Relaxed structures: amorphous Al63La20Hf17 oxide

A learned potential made each cell by melting and quenching, and DFT then relaxed it at 0 K.

A cell of the glass, with its volume free (Al24Hf6La8O60), relaxed in r2SCAN+rVV10:
98
Lattice="10.5815 0 0 0 10.5815 0 0 0 10.5815" pbc="T T T"
Al 6.604 6.714 0.105
Al 5.339 9.12 0.121
O 9.223 1.783 0.44
Al 6.799 3.675 0.414
O 6.955 8.47 0.451
O 0.122 4.857 0.627
O 1.749 7.579 0.582
Al 3.488 7.185 0.717
O 5.145 0.156 0.834
O 3.128 5.489 1.015
O 8.037 6.391 1.092
Al 10.014 3.203 1.195
O 9.045 9.854 1.383
O 2.485 0.379 1.594
O 4.195 8.562 1.59
Al 8.276 8.263 1.729
O 6.158 3.016 1.908
O 8.613 3.946 2.043
La 7.133 0.778 2.08
Hf 1.471 5.639 2.255
Al 3.94 10.241 2.296
O 0.548 2.604 2.365
Al 8.978 5.755 2.436
La 0.837 9.379 2.4
O 9.737 7.477 2.532
O 7.279 8.679 3.153
O 5.116 0.428 3.422
O 10.407 5.116 3.369
O 1.845 7.255 3.4
La 4.631 3.197 3.531
O 2.549 4.56 3.525
O 2.815 9.712 3.713
O 8.284 1.626 3.887
O 8.028 5.754 3.917
Al 0.89 2.093 3.969
Hf 8.707 3.604 4.119
O 0.479 0.342 4.261
Al 2.954 8.075 4.601
O 2.476 1.894 4.767
Hf 6.466 8.019 4.826
O 6.844 3.682 4.976
O 5.666 6.124 4.955
O 10.344 2.829 5.148
La 10.021 6.827 5.125
O 4.597 8.747 5.073
Al 2.094 0.071 5.182
Al 5.116 0.074 5.209
Al 2.462 5.048 5.213
O 5.163 1.899 5.463
Al 7.233 5.399 5.621
O 3.196 6.61 5.648
O 1.747 8.847 5.725
La 9.035 0.664 5.843
O 3.863 4.107 5.799
O 6.705 9.891 5.839
O 0.927 5.167 5.935
O 8.915 4.739 6.019
O 7.822 7.153 6.07
O 3.588 0.237 6.288
Al 3.527 2.261 6.391
Al 4.617 5.764 6.415
Al 6.118 2.956 6.583
O 9.639 8.94 6.6
Al 10.394 4.047 6.738
O 0.902 0.346 6.965
O 6.247 4.737 7.139
Al 0.693 9.194 7.077
O 7.433 1.977 7.234
O 2.123 2.815 7.395
O 5.501 7.22 7.395
O 9.963 2.513 7.668
La 3.802 8.765 7.706
O 4.764 2.405 7.82
Al 0.935 1.733 8.02
La 7.663 8.633 8.07
O 3.988 5.434 8.188
O 10.527 4.993 8.339
O 1.501 8.329 8.338
Al 5.739 5.751 8.583
O 8.85 0.15 9.008
Hf 8.378 2.15 8.966
O 5.666 9.82 8.998
O 7.431 6.48 9.075
O 3.185 10.517 9.329
Hf 4.857 1.193 9.445
La 2.584 4.161 9.434
O 1.002 1.904 9.749
Hf 9.403 5.702 9.722
O 9.77 7.695 9.749
Al 0.8 8.342 9.91
O 6.607 2.124 10.044
O 8.315 3.976 9.96
O 4.853 7.392 10.117
O 3.498 2.278 10.43
O 5.876 5.06 10.369
Al 2.216 0.858 10.52
O 0.697 10.014 10.518
Al 9.679 0.136 10.569

A cell of the glass, with its volume free (Al25Hf7La7O62), relaxed in r2SCAN+rVV10:
101
Lattice="10.8523 0 0 0 10.8523 0 0 0 10.8523" pbc="T T T"
O 9.675 4.84 0.218
O 6.015 7.416 0.232
Al 6.656 0.128 0.365
La 8.105 3.053 0.548
Al 1.602 7.465 1.028
O 4.176 4.856 1.17
O 1.283 9.303 1.213
Hf 6.022 5.567 1.278
Al 9.298 6.247 1.321
O 5.327 10.451 1.347
O 3.243 8.063 1.521
O 10.026 10.61 1.475
Hf 5.171 8.477 1.638
O 7.586 0.714 1.817
La 1.069 1.457 1.795
O 10.744 7.306 1.889
O 1.821 5.752 2.022
O 7.111 4.26 2.225
O 7.872 6.724 2.273
Al 10.663 9.099 2.26
Al 3.137 4.658 2.591
Al 2.481 9.438 2.625
O 2.764 0.322 2.734
O 9.831 5.153 2.81
O 5.347 6.836 2.835
Al 8.919 0.135 2.973
O 2.722 2.968 2.97
Al 6.331 0.053 3.065
Al 0.446 5.994 3.084
O 6.453 9.115 3.146
O 9.154 9.167 3.226
Al 7.817 8.058 3.474
O 10.249 1.117 3.604
O 1.019 9.042 3.632
O 5.198 1.156 3.761
O 3.716 8.789 3.919
Al 3.528 1.645 3.951
Hf 8.072 5.046 4.032
O 8.491 3.092 4.071
O 3.616 5.425 4.139
Al 4.32 7.089 4.235
O 7.68 0.273 4.312
O 0.916 6.392 4.69
Al 9.841 2.312 4.835
O 6.304 4.625 4.937
O 7.952 7.054 4.899
Al 0.865 8.103 5.115
O 2.859 0.545 5.304
La 6.6 2.259 5.375
O 0.654 2.572 5.412
O 4.191 2.984 5.483
Al 3.377 9.687 5.455
Al 4.636 4.914 5.599
O 9.398 5.005 5.727
O 4.841 6.791 5.885
O 10.205 8.337 5.893
O 2.159 8.63 6.122
Al 1.523 1.262 6.281
O 8.922 1.874 6.295
La 0.984 4.617 6.543
Hf 9.102 6.808 6.631
O 4.685 9.404 6.567
La 9.202 10.292 6.633
O 0.569 0.015 6.972
O 3.367 4.802 7.108
Al 3.987 3.139 7.277
O 2.432 2.176 7.517
O 5.788 3.807 7.531
Al 4.978 7.694 7.49
O 5.89 1.041 7.573
O 0.091 6.495 7.667
O 8.263 8.392 7.698
Al 9.062 2.329 7.972
Al 5.071 10.391 7.986
O 10.555 3.149 8.194
O 6.098 6.501 8.328
La 1.729 8.956 8.437
O 8.518 5.85 8.466
O 3.51 7.405 8.471
O 8.89 0.731 8.645
Al 6.945 4.901 8.565
O 5.817 8.993 8.718
Al 6.08 2.346 8.792
O 7.759 3.198 8.754
O 3.52 10.73 8.81
Al 2.999 1.505 9.108
O 4.28 2.717 9.08
Hf 7.395 7.839 9.412
O 10.573 9.445 9.364
O 1.197 4.548 9.626
La 3.398 5.475 9.565
Hf 10.455 6.017 9.579
Al 0.486 2.917 9.741
O 1.304 7.056 10.222
O 6.454 1.572 10.337
O 1.803 1.848 10.297
O 6.523 4.769 10.346
Hf 9.543 10.697 10.295
O 7.732 9.761 10.514
O 9.074 7.243 10.63
O 10.171 1.956 10.762

A cell of the glass, with its volume free (Al24Hf7La8O62), relaxed in r2SCAN+rVV10:
101
Lattice="10.8193 0 0 0 10.8193 0 0 0 10.8193" pbc="T T T"
O 8.767 5.863 0.211
Hf 3.623 9.692 0.25
Al 1.31 7.782 0.376
O 3.364 4.419 0.55
O 8.348 2.139 0.636
O 1.458 9.854 0.568
O 4.146 0.87 0.794
La 7.241 8.273 0.98
O 5.638 3.274 1.174
O 0.12 1.074 1.408
O 8.263 10.524 1.527
O 6.643 6.006 1.62
Al 7.274 3.015 1.658
Al 8.348 5.774 1.918
O 1.071 7.623 2.193
O 3.512 9.523 2.225
Al 9.746 0.207 2.319
O 2.736 2.423 2.32
La 10.7 3.299 2.419
O 8.388 4.124 2.439
Al 3.18 4.219 2.384
Hf 4.684 1.755 2.602
O 9.066 7.213 2.64
O 1.537 4.88 2.659
O 3.9 5.975 2.821
O 5.765 10.717 2.784
O 5.829 8.041 2.886
La 1.89 0.189 3.027
Al 5.627 6.32 2.998
O 6.73 2.098 3.082
Al 7.4 0.404 3.226
Al 10.478 8.061 3.208
O 10.549 9.818 3.272
O 9.1 1.394 3.438
Al 4.799 9.32 3.451
Hf 2.219 6.704 3.654
O 4.315 3.671 3.816
O 3.777 0.839 4.252
O 6.485 5.631 4.383
O 3.267 8.31 4.44
O 0.719 2.304 4.506
O 10.052 4.624 4.495
O 8.004 10.233 4.551
La 7.537 3.5 4.828
O 0.421 7.578 4.792
Al 0.78 3.997 5.129
O 2.198 5.2 5.062
O 5.364 9.499 5.166
Al 3.805 4.438 5.384
La 9.972 0.807 5.685
Al 7.036 9.373 5.708
Al 4.042 1.627 5.812
O 5.646 2.321 5.935
Al 6.296 6.252 6.031
O 7.298 7.689 6.09
O 1.409 10.139 6.122
O 3.081 3.067 6.328
O 4.634 5.704 6.344
Al 0.852 8.469 6.324
Hf 3.741 9.151 6.294
O 8.541 2.246 6.423
La 9.599 6.075 6.383
O 0.446 4.158 6.819
O 3.612 0.29 6.936
O 7.355 5.215 7.047
O 2.319 7.839 7.07
O 7.162 10.347 7.176
O 10.2 8.298 7.271
Al 1.769 3.322 7.584
Al 1.942 0.133 7.74
O 4.9 8.541 7.802
O 1.22 1.697 7.939
La 6.695 1.961 7.968
O 9.588 5.798 8.611
La 3.594 6.508 8.666
O 0.596 10.12 8.727
O 2.357 4.438 8.791
Hf 6.578 9.331 8.809
Al 10.116 8.919 8.955
Hf 7.561 5.557 9.104
O 7.945 3.558 9.288
O 7.256 7.527 9.282
O 2.902 0.165 9.439
O 4.709 2.689 9.411
O 5.575 5.314 9.619
O 6.758 0.428 9.712
O 9.741 1.246 9.71
O 8.67 9.633 9.747
Al 9.306 2.915 10.13
Al 3.558 1.671 10.167
Al 10.346 5.959 10.191
O 10.611 7.821 10.236
Hf 0.828 0.669 10.272
O 2.915 7.914 10.429
O 1.949 2.362 10.489
Al 1.763 4.232 10.463
Al 8.299 0.425 10.565
O 10.657 3.938 10.592
Al 4.905 4.02 10.57
O 5.468 9.111 10.576
O 1.218 5.949 10.742

A cell of the glass, with its volume free (Al24Hf6La8O60), relaxed in r2SCAN+rVV10:
98
Lattice="10.7077 0 0 0 10.7077 0 0 0 10.7077" pbc="T T T"
O 9.354 6.206 0.159
Al 5.763 8.528 0.41
La 1.826 2.577 0.486
O 7.106 7.341 0.635
O 0.755 8.512 0.556
Hf 3.599 5.798 0.755
O 8.429 2.654 0.941
O 2.91 0.204 1.107
Al 1.232 10.152 1.114
O 5.368 2.529 1.245
Al 8.815 7.537 1.216
O 4.425 7.618 1.177
O 8.755 9.348 1.319
O 0.209 4.122 1.395
O 1.813 6.317 1.639
O 0.284 0.855 1.84
O 2.934 4.002 2.07
Al 0.888 7.718 2.122
O 6.131 9.072 2.246
O 4.998 5.353 2.28
O 7.261 0.756 2.553
Al 7.84 2.391 2.569
Al 4.966 3.599 2.603
Al 1.352 4.788 2.623
O 9.95 7.317 2.588
Al 7.724 9.799 2.651
La 4.811 0.356 2.81
O 1.454 9.268 2.818
Hf 5.682 7.13 2.919
O 6.804 3.641 3.192
Al 10.636 1.589 3.338
O 7.432 6.439 3.529
O 9.161 2.412 3.779
O 0.861 3.053 3.772
O 4.481 2.428 3.864
O 1.192 5.823 4.078
O 8.171 9.214 4.201
Al 7.431 4.852 4.295
Al 1.467 9.874 4.458
O 0.216 0.48 4.747
O 4.866 7.036 4.661
O 5.628 10.183 4.832
O 9.066 4.899 4.918
La 9.458 7.317 4.851
O 3.011 10.612 4.853
Al 10.156 3.556 4.995
La 2.708 2.442 5.269
O 0.969 8.543 5.454
Al 1.899 5.455 5.622
O 6.371 4.649 5.668
O 3.517 4.733 5.655
Al 7.175 9.766 5.671
Al 4.988 5.717 5.798
O 8.058 0.576 5.967
O 0.819 4.137 6.073
Al 9.776 0.718 6.191
Al 4.401 10.231 6.151
O 9.817 2.471 6.49
O 8.005 8.47 6.589
La 6.433 2.185 6.678
O 4.176 1.281 6.761
Al 1.971 8.151 6.82
O 3.667 8.722 6.905
O 1.974 6.421 7.064
O 5.937 10.198 7.237
O 5.007 6.291 7.489
O 1.427 1.26 7.592
O 10.118 10.403 7.603
Hf 0.437 3.221 7.906
O 2.537 3.33 7.898
Al 9.019 9.029 7.918
O 5.26 3.522 8.138
Al 3.162 1.596 8.187
Al 4.384 7.779 8.273
O 1.274 8.736 8.268
O 9.503 7.448 8.421
Hf 3.755 4.879 8.541
Al 1.154 10.445 8.544
O 10.303 4.796 8.777
Al 6.389 10.235 8.943
O 3.052 10.573 8.869
O 6.767 1.372 9.081
La 7.515 6.474 9.066
O 5.732 8.339 9.245
O 8.033 9.677 9.223
O 3.378 6.87 9.427
La 0.78 6.817 9.54
O 7.605 4.226 9.717
O 3.911 1.978 9.815
O 10.486 2.53 9.771
Hf 5.97 3.019 10.062
O 2.353 4.695 10.089
O 0.711 0.143 10.196
O 4.955 4.855 10.23
Al 3.863 0.265 10.349
La 9.128 0.583 10.584
Hf 9.478 4.152 10.634
O 5.451 10.289 10.624

A cell of the glass, with its volume free (Al24Hf7La8O62), relaxed in r2SCAN+rVV10:
101
Lattice="10.682 0 0 0 10.682 0 0 0 10.682" pbc="T T T"
O 1.201 3.92 0.27
Al 8.095 3.885 0.46
Al 2.917 3.596 0.607
O 6.503 4.651 0.746
O 0.474 6.354 0.668
Al 8.699 9.278 0.719
La 6.145 0.907 0.781
O 3.082 5.312 1.003
O 2.356 9.844 1.147
Hf 0.91 8.313 1.182
Al 3.686 8.687 1.362
Al 0.279 4.742 1.538
O 9.214 4.812 1.51
Al 9.925 1.982 1.615
O 8.246 2.407 1.883
O 3.262 2.593 1.945
O 7.331 9.68 1.969
O 6.542 6.866 2.143
O 2.583 7.537 2.104
O 9.754 8.51 2.056
O 10.387 0.452 2.277
Al 6.079 5.188 2.32
O 5.744 2.556 2.515
O 0.358 3.037 2.472
Al 2.842 5.921 2.776
Al 6.401 8.463 2.822
O 4.704 8.973 2.793
La 2.055 0.766 2.889
O 4.496 5.01 3.047
O 1.075 5.347 3.054
La 8.951 6.58 3.12
Al 7.274 2.678 3.308
Al 4.304 3.116 3.376
O 7.201 4.49 3.607
Al 1.022 3.714 3.978
La 8.926 10.191 3.997
O 7.313 8.278 4.301
Al 3.766 8.531 4.331
O 2.357 9.559 4.258
O 4.001 1.6 4.368
O 2.761 4.02 4.384
O 3.305 6.783 4.417
O 7.41 1.417 4.486
O 1.349 1.983 4.9
O 10.167 8.444 4.897
O 5.103 3.765 5.178
O 10.432 3.779 5.202
Al 4.074 5.35 5.162
Al 6.635 4.76 5.289
O 8.786 6.088 5.262
O 4.947 9.122 5.506
O 5.684 6.197 5.603
Hf 3.145 2.567 5.934
O 10.031 0.675 6.027
La 5.83 0.711 6.077
Al 0.079 2.296 6.236
O 7.797 4.045 6.343
Al 9.494 4.786 6.274
Al 9.521 7.523 6.252
La 1.364 9.694 6.303
Hf 6.491 7.994 6.351
O 7.585 9.818 6.49
O 3.345 0.621 6.757
O 3.144 4.898 6.769
O 10.68 6.139 6.826
O 2.321 7.631 7.226
Al 1.754 5.973 7.312
Al 9.028 10.568 7.31
O 1.525 2.492 7.413
O 8.077 7.178 7.4
O 4.447 2.671 7.542
O 9.999 8.911 7.48
O 9.836 3.422 7.645
O 7.868 1.398 7.887
O 5.356 8.028 8.031
Hf 7.53 3.568 8.29
Al 4.165 4.398 8.342
O 5.906 4.703 8.408
O 10.114 0.597 8.661
Hf 3.314 1.281 8.735
O 2.242 9.984 8.701
O 1.19 5.213 8.85
Hf 3.498 8.229 8.824
O 3.641 6.04 9.141
Hf 0.603 3.143 9.166
La 9.827 7.057 9.197
Al 8.676 1.311 9.543
O 8.457 4.856 9.529
O 3.375 3.321 9.617
Al 0.775 10.544 9.583
O 4.763 0.511 9.707
O 1.575 1.426 9.949
La 6.267 6.621 9.962
O 7.351 2.532 10.077
O 1.922 7.72 10.065
Al 2.118 5.955 10.283
O 9.806 2.428 10.523
O 8.172 7.838 10.509
O 10.504 9.344 10.464
O 8.145 0.034 10.55
O 4.59 8.293 10.64

A cell of the glass, with its volume free (Al25Hf7La7O62), relaxed in r2SCAN+rVV10:
101
Lattice="10.9423 0 0 0 10.9423 0 0 0 10.9423" pbc="T T T"
O 6.642 2.409 0.186
Al 10.784 2.791 0.22
O 9.457 1.796 0.523
O 10.508 4.519 0.716
Al 7.925 9.508 0.873
La 5.168 4.17 0.991
Al 8.914 5.17 1.112
Al 7.996 2.109 1.327
Al 2.608 6.509 1.252
O 2.792 4.776 1.359
O 6.44 6.211 1.392
O 9.596 9.545 1.434
O 1.08 2.786 1.465
Al 10.512 7.799 1.519
O 3.365 10.702 1.733
O 0.927 6.425 1.857
Hf 2.57 1.592 1.999
O 8.13 3.829 2.03
Al 1.049 4.55 1.955
O 9.156 6.667 2.059
O 6.862 9.024 2.222
O 4.319 2.508 2.274
O 7.5 1.002 2.547
O 3.52 7.317 2.461
Al 10.499 10.218 2.836
O 0.89 0.483 2.963
Hf 7.278 7.168 3.03
O 0.31 8.608 2.952
La 4.745 9.505 3.147
Al 7.843 3.917 3.777
Al 4.009 6.329 3.83
O 0.909 4.398 3.859
O 2.601 2.12 4.041
O 6.337 3.079 4.012
O 3.821 4.587 4.019
Al 6.787 1.323 4.061
Al 4.555 2.711 4.076
O 5.499 7.239 4.088
O 7.555 5.533 4.216
O 9.51 10.598 4.208
O 5.088 0.875 4.286
La 0.692 6.952 4.527
Al 1.228 1.04 4.588
O 8.278 7.89 4.75
O 9.054 3.2 4.805
Al 2.426 3.766 4.963
O 3.043 6.993 5.185
Al 9.16 9.311 5.283
Al 10.633 3.932 5.403
O 4.714 9.473 5.43
O 0.636 2.332 5.605
O 7.441 1.314 5.711
O 10.019 5.607 5.701
O 10.748 8.719 5.748
O 1.781 10.765 5.742
O 4.052 2.943 5.876
Hf 8.073 6.293 6.136
Hf 4.511 7.732 6.343
O 1.662 4.567 6.368
La 4.059 0.484 6.532
Al 8.356 2.768 6.522
O 6.118 6.619 6.712
Al 0.591 9.916 6.742
O 8.376 9.709 6.803
O 7.555 4.325 6.867
Al 7.527 0.218 7.062
O 9.958 3.32 7.156
O 10.521 0.231 7.518
La 5.328 4.239 7.507
Hf 0.455 1.928 7.706
O 3.725 6.241 7.829
Al 2.259 5.182 7.904
O 8.802 6.951 7.917
O 3.945 8.907 7.933
O 2.357 1.374 8.039
O 6.135 10.558 7.962
O 7.835 1.662 8.104
O 0.682 8.93 8.154
O 4.949 2.1 8.718
O 1.037 6.114 8.688
O 3.074 3.987 8.876
La 9.904 5.097 8.851
La 9.237 8.983 8.997
Al 5.244 9.39 8.999
Al 3.238 2.309 9.23
Al 4.407 6.62 9.441
O 0.267 2.866 9.471
Hf 1.513 7.993 9.611
Hf 6.537 1.101 9.65
O 5.681 7.83 9.668
O 5.563 5.365 9.855
O 4.978 10.615 10.227
O 2.274 9.61 10.377
O 8.213 5.4 10.469
O 3.085 6.924 10.546
O 7.705 10.636 10.463
Al 6.894 6.654 10.585
O 10.832 7.807 10.68
O 3.004 1.562 10.816
O 7.979 8.063 10.768
Al 3.388 10.749 10.922
